Relaxed crystal structures

Tl4Ta2Se11 (P-1), relaxed in r2SCAN+rVV10:
{"group": "P-1", "cell": {"a": 7.945, "b": 9.168, "c": 13.774, "alpha": 73.02, "beta": 89.31, "gamma": 85.92}, "sites": [["Tl", "2i", 0.0087, 0.2796, 0.3867], ["Tl", "2i", 0.256, 0.5888, 0.919], ["Tl", "2i", 0.2882, 0.0211, 0.9284], ["Tl", "2i", 0.4422, 0.2389, 0.5151], ["Ta", "2i", 0.1617, 0.8915, 0.3106], ["Ta", "2i", 0.3791, 0.6306, 0.1986], ["Se", "2i", 0.0498, 0.3107, 0.6187], ["Se", "2i", 0.0974, 0.5518, 0.1499], ["Se", "2i", 0.1061, 0.9236, 0.7461], ["Se", "2i", 0.1065, 0.8179, 0.1279], ["Se", "2i", 0.1483, 0.1463, 0.1658], ["Se", "2i", 0.2289, 0.9624, 0.4614], ["Se", "2i", 0.2378, 0.5962, 0.3915], ["Se", "2i", 0.3741, 0.5107, 0.6837], ["Se", "2i", 0.4483, 0.3379, 0.253], ["Se", "2i", 0.4739, 0.8696, 0.2507], ["Se", "2i", 0.478, 0.2929, 0.9651]]}

Tl4Ta2S11 (P-1), relaxed in r2SCAN+rVV10:
{"group": "P-1", "cell": {"a": 7.718, "b": 8.872, "c": 13.248, "alpha": 73.02, "beta": 88.77, "gamma": 85.9}, "sites": [["Tl", "2i", 0.0034, 0.2781, 0.3834], ["Tl", "2i", 0.2494, 0.5901, 0.9169], ["Tl", "2i", 0.2819, 0.0279, 0.9316], ["Tl", "2i", 0.4347, 0.2391, 0.522], ["Ta", "2i", 0.1644, 0.8887, 0.3104], ["Ta", "2i", 0.3823, 0.631, 0.198], ["S", "2i", 0.0296, 0.3207, 0.6161], ["S", "2i", 0.1029, 0.5589, 0.1531], ["S", "2i", 0.0965, 0.9336, 0.7485], ["S", "2i", 0.1081, 0.8003, 0.1317], ["S", "2i", 0.1323, 0.1381, 0.1693], ["S", "2i", 0.2295, 0.9593, 0.4571], ["S", "2i", 0.2306, 0.5989, 0.3903], ["S", "2i", 0.3828, 0.5155, 0.685], ["S", "2i", 0.4583, 0.3467, 0.257], ["S", "2i", 0.4665, 0.8676, 0.2464], ["S", "2i", 0.4814, 0.2994, 0.9637]]}

TlTaI2Cl6 (P-1), relaxed in r2SCAN+rVV10:
{"group": "P-1", "cell": {"a": 6.078, "b": 6.594, "c": 8.063, "alpha": 84.11, "beta": 69.6, "gamma": 91.32}, "sites": [["Tl", "1f", 0.5, 0, 0.5], ["Ta", "1a", 0, 0, 0], ["Cl", "2i", 0.0452, 0.0452, 0.2735], ["Cl", "2i", 0.654, 0.1764, 0.0849], ["Cl", "2i", 0.2199, 0.3112, 0.8684], ["I", "2i", 0.2302, 0.5319, 0.3996]]}

TlTaBr6 (C2/c), relaxed in r2SCAN+rVV10:
{"group": "C2/c", "cell": {"a": 12.298, "b": 6.51, "c": 12.363, "beta": 101.17}, "sites": [["Tl", "4e", 0, 0.0472, 0.25], ["Ta", "4c", 0.25, 0.25, 0], ["Br", "8f", 0.2102, 0.3991, 0.1758], ["Br", "8f", 0.3552, 0.5705, 0.9711], ["Br", "8f", 0.4264, 0.0957, 0.1065]]}

TlTaBr8 (P-1), relaxed in r2SCAN+rVV10:
{"group": "P-1", "cell": {"a": 6.239, "b": 7.316, "c": 8.036, "alpha": 76.34, "beta": 75.33, "gamma": 61.71}, "sites": [["Tl", "1f", 0.5, 0, 0.5], ["Ta", "1a", 0, 0, 0], ["Br", "2i", 0.0189, 0.1137, 0.2662], ["Br", "2i", 0.5454, 0.2121, 0.0508], ["Br", "2i", 0.0486, 0.3159, 0.8109], ["Br", "2i", 0.6398, 0.4643, 0.5926]]}

TlTaBr6Cl2 (P-1), relaxed in r2SCAN+rVV10:
{"group": "P-1", "cell": {"a": 6.014, "b": 7.179, "c": 8.027, "alpha": 77.82, "beta": 76.11, "gamma": 62.72}, "sites": [["Tl", "1f", 0.5, 0, 0.5], ["Ta", "1a", 0, 0, 0], ["Br", "2i", 0.0266, 0.1147, 0.2675], ["Cl", "2i", 0.564, 0.2026, 0.049], ["Br", "2i", 0.0566, 0.3166, 0.8171], ["Br", "2i", 0.6408, 0.4642, 0.5962]]}

TlTaBr5Cl3 (P1), relaxed in r2SCAN+rVV10:
{"group": "P1", "cell": {"a": 6.005, "b": 7.102, "c": 7.919, "alpha": 78.62, "beta": 76.4, "gamma": 63.26}, "sites": [["Tl", "1a", 0.505, 0.995, 0.512], ["Ta", "1a", -0.017, 0.0021, 0.0152], ["Br", "1a", 0.0061, 0.1108, 0.2955], ["Cl", "1a", 0.9513, 0.8895, 0.7666], ["Cl", "1a", 0.5462, 0.1954, 0.0751], ["Cl", "1a", 0.4161, 0.7946, 0.9717], ["Br", "1a", 0.0361, 0.3177, 0.8408], ["Br", "1a", 0.9251, 0.6766, 0.2015], ["Br", "1a", 0.5894, 0.4675, 0.6207], ["Br", "1a", 0.3061, 0.5418, 0.4256]]}

TlTaBr5Cl3 (P1), relaxed in r2SCAN+rVV10:
{"group": "P1", "cell": {"a": 6.006, "b": 7.042, "c": 8.019, "alpha": 77.81, "beta": 76.33, "gamma": 64.02}, "sites": [["Tl", "1a", 0.51, 0.995, 0.5], ["Ta", "1a", -0.0022, 0.0276, 0.0076], ["Br", "1a", 0.0159, 0.1291, 0.2862], ["Br", "1a", 0.9605, 0.898, 0.7521], ["Cl", "1a", 0.5631, 0.2089, 0.0664], ["Cl", "1a", 0.4226, 0.8066, 0.9717], ["Cl", "1a", 0.0544, 0.3182, 0.8435], ["Br", "1a", 0.9326, 0.6903, 0.2], ["Br", "1a", 0.58, 0.4777, 0.6112], ["Br", "1a", 0.2947, 0.5545, 0.416]]}

TlTaBr5Cl3 (P1), relaxed in r2SCAN:
{"group": "P1", "cell": {"a": 6.202, "b": 7.223, "c": 8.011, "alpha": 79.71, "beta": 78.14, "gamma": 64.73}, "sites": [["Tl", "1a", 0.505, 0.995, 0.512], ["Ta", "1a", 0.9641, -0.0118, 0.0415], ["Br", "1a", -0.0087, 0.0985, 0.3205], ["Cl", "1a", 0.9175, 0.8687, 0.8053], ["Cl", "1a", 0.5445, 0.1684, 0.1047], ["Cl", "1a", 0.3729, 0.7865, 1.0074], ["Br", "1a", 0.0121, 0.2923, 0.87], ["Br", "1a", 0.9041, 0.6692, 0.2322], ["Br", "1a", 0.5498, 0.4553, 0.6459], ["Br", "1a", 0.267, 0.535, 0.4544]]}

TlTaBr5Cl3 (P-1), relaxed in r2SCAN+rVV10:
{"group": "P-1", "cell": {"a": 11.992, "b": 7.102, "c": 8.728, "alpha": 97.33, "beta": 117.91, "gamma": 63.23}, "sites": [["Tl", "2i", 0.2489, 1.0179, 0.5054], ["Ta", "2i", 0.2486, -0.0112, 1.003], ["Br", "2i", 0.3966, 0.115, 0.2713], ["Cl", "2i", 0.1076, 0.8924, 0.745], ["Cl", "2i", 0.0574, 0.202, 0.0539], ["Cl", "2i", 0.4414, 0.801, 0.9501], ["Br", "2i", 0.1853, 0.3182, 0.8197], ["Br", "2i", 0.3103, 0.6767, 0.1818], ["Br", "2i", 0.8865, 0.4431, 0.5976], ["Br", "2i", 0.6473, 0.5191, 0.4027]]}

TlTaBr5Cl3 (P1), relaxed in r2SCAN+rVV10:
{"group": "P1", "cell": {"a": 6.12, "b": 7.036, "c": 7.885, "alpha": 78.25, "beta": 76.63, "gamma": 64.45}, "sites": [["Tl", "1a", 0.51, 0.995, 0.505], ["Ta", "1a", 0.9847, 0.0123, 0.0102], ["Br", "1a", 0.0018, 0.1143, 0.2968], ["Cl", "1a", 0.9475, 0.8891, 0.7693], ["Br", "1a", 0.5317, 0.2111, 0.0733], ["Cl", "1a", 0.4017, 0.8, 0.9753], ["Cl", "1a", 0.0377, 0.3039, 0.8445], ["Br", "1a", 0.9168, 0.6787, 0.2046], ["Br", "1a", 0.5509, 0.4725, 0.6217], ["Br", "1a", 0.2665, 0.5504, 0.4275]]}
